Relaxed crystal structures

Ba8Bi15VO48 (P312), relaxed in r2SCAN:
{"group": "P312", "cell": {"a": 11.156, "c": 11.54}, "sites": [["Ba", "2g", 0, 0, 0.2511], ["Ba", "6l", 0.5009, 0.007, 0.2525], ["Bi", "1c", "1/3", "2/3", 0], ["Bi", "1d", "1/3", "2/3", 0.5], ["Bi", "1e", "2/3", "1/3", 0], ["Bi", "3j", 0.1672, 0.8328, 0], ["Bi", "3j", 0.8339, 0.1661, 0], ["Bi", "3k", 0.1662, 0.8338, 0.5], ["Bi", "3k", 0.8287, 0.1713, 0.5], ["V", "1f", "2/3", "1/3", 0.5], ["O", "6l", 0.0005, 0.1896, 0.8971], ["O", "6l", 0.1874, 0.5002, 0.8975], ["O", "6l", 0.1885, 0.4995, 0.3977], ["O", "6l", 0.197, 0.0036, 0.3964], ["O", "6l", 0.3099, 0.0001, 0.1032], ["O", "6l", 0.3118, 0.0011, 0.603], ["O", "6l", 0.4997, 0.1914, 0.8963], ["O", "6l", 0.519, 0.2077, 0.4041]]}

Ba8Bi15PO48 (P312), relaxed in r2SCAN:
{"group": "P312", "cell": {"a": 11.094, "c": 11.565}, "sites": [["Ba", "2g", 0, 0, 0.2529], ["Ba", "6l", 0.4998, 0.0059, 0.2531], ["Bi", "1c", "1/3", "2/3", 0], ["Bi", "1d", "1/3", "2/3", 0.5], ["Bi", "1e", "2/3", "1/3", 0], ["Bi", "3j", 0.1671, 0.8329, 0], ["Bi", "3j", 0.8339, 0.1661, 0], ["Bi", "3k", 0.1651, 0.8349, 0.5], ["Bi", "3k", 0.8235, 0.1765, 0.5], ["P", "1f", "2/3", "1/3", 0.5], ["O", "6l", 0.0005, 0.1887, 0.897], ["O", "6l", 0.1871, 0.5001, 0.8973], ["O", "6l", 0.1891, 0.4986, 0.3976], ["O", "6l", 0.2036, 0.0075, 0.3959], ["O", "6l", 0.3106, 0.0001, 0.1031], ["O", "6l", 0.3121, 0.0031, 0.6042], ["O", "6l", 0.4995, 0.1909, 0.8961], ["O", "6l", 0.5354, 0.21, 0.4116]]}

Ba7CaBi16O48 (P-31m), relaxed in r2SCAN:
{"group": "P-31m", "cell": {"a": 11.21, "c": 11.373}, "sites": [["Ba", "1a", 0, 0, 0], ["Ba", "3f", 0.5, 0, 0], ["Ba", "3g", 0.5, 0, 0.5], ["Ca", "1b", 0, 0, 0.5], ["Bi", "4h", "1/3", "2/3", 0.2509], ["Bi", "12l", 0.1655, 0.3316, 0.2552], ["O", "6k", 0.1808, 0, 0.6407], ["O", "6k", 0.1909, 0, 0.1487], ["O", "6k", 0.3102, 0, 0.8474], ["O", "6k", 0.3113, 0, 0.3573], ["O", "12l", 0.1899, 0.4984, 0.1487], ["O", "12l", 0.1915, 0.4998, 0.643]]}

Ba8Bi16O47S (Cm), relaxed in r2SCAN:
{"group": "Cm", "cell": {"a": 11.226, "b": 19.548, "c": 11.585, "beta": 91.45}, "sites": [["Ba", "2a", 0, 0, 0], ["Ba", "2a", 0.0194, 0, 0.4995], ["Ba", "2a", 0.4643, 0, 0.5095], ["Ba", "2a", 0.5199, 0, 0.9999], ["Ba", "4b", 0.2655, 0.2532, 0.9982], ["Ba", "4b", 0.267, 0.2469, 0.4981], ["Bi", "4b", 0.0063, 0.1711, 0.7484], ["Bi", "4b", 0.0079, 0.3375, 0.7465], ["Bi", "4b", 0.0174, 0.3311, 0.2458], ["Bi", "4b", 0.0208, 0.1662, 0.2448], ["Bi", "4b", 0.2517, 0.0837, 0.7569], ["Bi", "4b", 0.2613, 0.4171, 0.7487], ["Bi", "4b", 0.2689, 0.4133, 0.2501], ["Bi", "4b", 0.2704, 0.0831, 0.2449], ["S", "2a", 0.7176, 0, 0.4039], ["O", "2a", 0.1932, 0, 0.8584], ["O", "2a", 0.2217, 0, 0.3538], ["O", "2a", 0.2917, 0, 0.6495], ["O", "2a", 0.3305, 0, 0.1452], ["O", "2a", 0.7092, 0, 0.8547], ["O", "2a", 0.8166, 0, 0.1507], ["O", "2a", 0.8326, 0, 0.6559], ["O", "4b", 0.0631, 0.2535, 0.6435], ["O", "4b", 0.0719, 0.2484, 0.1394], ["O", "4b", 0.0979, 0.0984, 0.65], ["O", "4b", 0.1012, 0.4103, 0.6476], ["O", "4b", 0.1103, 0.4037, 0.1472], ["O", "4b", 0.1117, 0.0926, 0.1447], ["O", "4b", 0.1639, 0.3473, 0.8505], ["O", "4b", 0.1645, 0.1593, 0.8523], ["O", "4b", 0.1785, 0.1547, 0.3467], ["O", "4b", 0.1792, 0.3354, 0.3422], ["O", "4b", 0.3488, 0.3437, 0.6465], ["O", "4b", 0.3511, 0.1478, 0.6447], ["O", "4b", 0.3608, 0.155, 0.1425], ["O", "4b", 0.3631, 0.3485, 0.1415], ["O", "4b", 0.4138, 0.0921, 0.8516], ["O", "4b", 0.4152, 0.399, 0.8543], ["O", "4b", 0.4264, 0.0976, 0.3492], ["O", "4b", 0.4308, 0.4029, 0.3488], ["O", "4b", 0.4477, 0.2454, 0.8478], ["O", "4b", 0.4591, 0.2514, 0.3468]]}

Ba8Bi16O47S (Cm), relaxed in HSEsol:
{"group": "Cm", "cell": {"a": 11.081, "b": 19.284, "c": 11.461, "beta": 91.43}, "sites": [["Ba", "2a", 0, 0, 0], ["Ba", "2a", 0.0158, 0, 0.4994], ["Ba", "2a", 0.4639, 0, 0.5094], ["Ba", "2a", 0.5173, 0, 0.9999], ["Ba", "4b", 0.2636, 0.2527, 0.9981], ["Ba", "4b", 0.2649, 0.2474, 0.498], ["Bi", "4b", 0.0045, 0.1707, 0.7486], ["Bi", "4b", 0.006, 0.3371, 0.7469], ["Bi", "4b", 0.016, 0.3314, 0.246], ["Bi", "4b", 0.0194, 0.1664, 0.245], ["Bi", "4b", 0.2503, 0.0837, 0.7564], ["Bi", "4b", 0.259, 0.4171, 0.7489], ["Bi", "4b", 0.2676, 0.4134, 0.2496], ["Bi", "4b", 0.2687, 0.0831, 0.2454], ["S", "2a", 0.7163, 0, 0.4023], ["O", "2a", 0.1916, 0, 0.8568], ["O", "2a", 0.2195, 0, 0.3531], ["O", "2a", 0.2924, 0, 0.6507], ["O", "2a", 0.3289, 0, 0.1466], ["O", "2a", 0.7058, 0, 0.8533], ["O", "2a", 0.816, 0, 0.151], ["O", "2a", 0.8291, 0, 0.6562], ["O", "4b", 0.0617, 0.2532, 0.6452], ["O", "4b", 0.0712, 0.2486, 0.141], ["O", "4b", 0.0961, 0.0979, 0.651], ["O", "4b", 0.0991, 0.4099, 0.6489], ["O", "4b", 0.1088, 0.4039, 0.1481], ["O", "4b", 0.1102, 0.0926, 0.1461], ["O", "4b", 0.1623, 0.3469, 0.8496], ["O", "4b", 0.1626, 0.159, 0.8514], ["O", "4b", 0.1772, 0.155, 0.3459], ["O", "4b", 0.1774, 0.3358, 0.3416], ["O", "4b", 0.347, 0.3438, 0.6477], ["O", "4b", 0.3491, 0.1486, 0.6461], ["O", "4b", 0.3593, 0.1551, 0.144], ["O", "4b", 0.3615, 0.3478, 0.1427], ["O", "4b", 0.412, 0.0923, 0.8507], ["O", "4b", 0.4134, 0.3997, 0.853], ["O", "4b", 0.4249, 0.0972, 0.3484], ["O", "4b", 0.4294, 0.4029, 0.3477], ["O", "4b", 0.4457, 0.2458, 0.8472], ["O", "4b", 0.4574, 0.2512, 0.346]]}

Ba8Bi15PO48 (P312), relaxed in HSEsol:
{"group": "P312", "cell": {"a": 10.947, "c": 11.442}, "sites": [["Ba", "2g", 0, 0, 0.2528], ["Ba", "6l", 0.5001, 0.0057, 0.253], ["Bi", "1c", "1/3", "2/3", 0], ["Bi", "1d", "1/3", "2/3", 0.5], ["Bi", "1e", "2/3", "1/3", 0], ["Bi", "3j", 0.1671, 0.8329, 0], ["Bi", "3j", 0.8338, 0.1662, 0], ["Bi", "3k", 0.165, 0.835, 0.5], ["Bi", "3k", 0.8236, 0.1764, 0.5], ["P", "1f", "2/3", "1/3", 0.5], ["O", "6l", 0.0005, 0.1884, 0.898], ["O", "6l", 0.1869, 0.5001, 0.8984], ["O", "6l", 0.1888, 0.4985, 0.3987], ["O", "6l", 0.203, 0.0075, 0.3972], ["O", "6l", 0.3109, 0.0001, 0.1021], ["O", "6l", 0.3125, 0.0032, 0.603], ["O", "6l", 0.4996, 0.1903, 0.8973], ["O", "6l", 0.5342, 0.2092, 0.4121]]}

Ba8Bi15AsO48 (P312), relaxed in r2SCAN:
{"group": "P312", "cell": {"a": 11.135, "c": 11.583}, "sites": [["Ba", "2g", 0, 0, 0.2521], ["Ba", "6l", 0.5, 0.0037, 0.2519], ["Bi", "1c", "1/3", "2/3", 0], ["Bi", "1d", "1/3", "2/3", 0.5], ["Bi", "1e", "2/3", "1/3", 0], ["Bi", "3j", 0.1669, 0.8331, 0], ["Bi", "3j", 0.8337, 0.1663, 0], ["Bi", "3k", 0.1655, 0.8345, 0.5], ["Bi", "3k", 0.8266, 0.1734, 0.5], ["As", "1f", "2/3", "1/3", 0.5], ["O", "6l", 0.0003, 0.1891, 0.8972], ["O", "6l", 0.1882, 0.5, 0.8975], ["O", "6l", 0.1895, 0.4989, 0.3977], ["O", "6l", 0.1996, 0.0053, 0.3965], ["O", "6l", 0.3103, 0.0001, 0.1028], ["O", "6l", 0.3111, 0.0022, 0.6038], ["O", "6l", 0.4997, 0.1906, 0.8967], ["O", "6l", 0.5239, 0.2028, 0.4069]]}

Ba8Bi15TaO48 (P312), relaxed in r2SCAN:
{"group": "P312", "cell": {"a": 11.197, "c": 11.537}, "sites": [["Ba", "2g", 0, 0, 0.2499], ["Ba", "6l", 0.5006, 0.0054, 0.2516], ["Bi", "1c", "1/3", "2/3", 0], ["Bi", "1d", "1/3", "2/3", 0.5], ["Bi", "1e", "2/3", "1/3", 0], ["Bi", "3j", 0.1671, 0.8329, 0], ["Bi", "3j", 0.8337, 0.1663, 0], ["Bi", "3k", 0.1667, 0.8333, 0.5], ["Bi", "3k", 0.832, 0.168, 0.5], ["Ta", "1f", "2/3", "1/3", 0.5], ["O", "6l", 0.0004, 0.1901, 0.8972], ["O", "6l", 0.1884, 0.5001, 0.8975], ["O", "6l", 0.1891, 0.4999, 0.3976], ["O", "6l", 0.1925, 0.001, 0.3968], ["O", "6l", 0.3096, 0.0001, 0.1031], ["O", "6l", 0.3112, 0.0005, 0.6023], ["O", "6l", 0.4998, 0.1912, 0.8967], ["O", "6l", 0.5087, 0.2012, 0.4006]]}

Ba8Bi15SbO48 (P312), relaxed in r2SCAN:
{"group": "P312", "cell": {"a": 11.185, "c": 11.567}, "sites": [["Ba", "2g", 0, 0, 0.2508], ["Ba", "6l", 0.4999, 0.0018, 0.2508], ["Bi", "1c", "1/3", "2/3", 0], ["Bi", "1d", "1/3", "2/3", 0.5], ["Bi", "1e", "2/3", "1/3", 0], ["Bi", "3j", 0.1668, 0.8332, 0], ["Bi", "3j", 0.8335, 0.1665, 0], ["Bi", "3k", 0.1662, 0.8338, 0.5], ["Bi", "3k", 0.8307, 0.1693, 0.5], ["Sb", "1f", "2/3", "1/3", 0.5], ["O", "6l", 0.0001, 0.1898, 0.8973], ["O", "6l", 0.1894, 0.5, 0.8974], ["O", "6l", 0.1899, 0.4995, 0.3975], ["O", "6l", 0.194, 0.0022, 0.397], ["O", "6l", 0.3099, 0, 0.1028], ["O", "6l", 0.3103, 0.001, 0.6032], ["O", "6l", 0.4999, 0.1904, 0.8971], ["O", "6l", 0.5101, 0.1954, 0.4017]]}

Ba8Bi15NbO48 (P312), relaxed in r2SCAN:
{"group": "P312", "cell": {"a": 11.199, "c": 11.531}, "sites": [["Ba", "2g", 0, 0, 0.2498], ["Ba", "6l", 0.5007, 0.0057, 0.2517], ["Bi", "1c", "1/3", "2/3", 0], ["Bi", "1d", "1/3", "2/3", 0.5], ["Bi", "1e", "2/3", "1/3", 0], ["Bi", "3j", 0.1671, 0.8329, 0], ["Bi", "3j", 0.8337, 0.1663, 0], ["Bi", "3k", 0.1667, 0.8333, 0.5], ["Bi", "3k", 0.8322, 0.1678, 0.5], ["Nb", "1f", "2/3", "1/3", 0.5], ["O", "6l", 0.0004, 0.1902, 0.8972], ["O", "6l", 0.1883, 0.5001, 0.8975], ["O", "6l", 0.1891, 0.4999, 0.3975], ["O", "6l", 0.1923, 0.0008, 0.3967], ["O", "6l", 0.3095, 0.0001, 0.1032], ["O", "6l", 0.3113, 0.0003, 0.6023], ["O", "6l", 0.4998, 0.1913, 0.8966], ["O", "6l", 0.5082, 0.2017, 0.4003]]}

Ba7SrBi16O48 (P-31m), relaxed in r2SCAN:
{"group": "P-31m", "cell": {"a": 11.213, "c": 11.464}, "sites": [["Ba", "1a", 0, 0, 0], ["Ba", "3f", 0.5, 0, 0], ["Ba", "3g", 0.5, 0, 0.5], ["Sr", "1b", 0, 0, 0.5], ["Bi", "4h", "1/3", "2/3", 0.2504], ["Bi", "12l", 0.1661, 0.3324, 0.2528], ["O", "6k", 0.1851, 0, 0.6439], ["O", "6k", 0.1906, 0, 0.1481], ["O", "6k", 0.31, 0, 0.8498], ["O", "6k", 0.3106, 0, 0.3551], ["O", "12l", 0.1901, 0.4992, 0.1481], ["O", "12l", 0.1909, 0.4999, 0.6451]]}
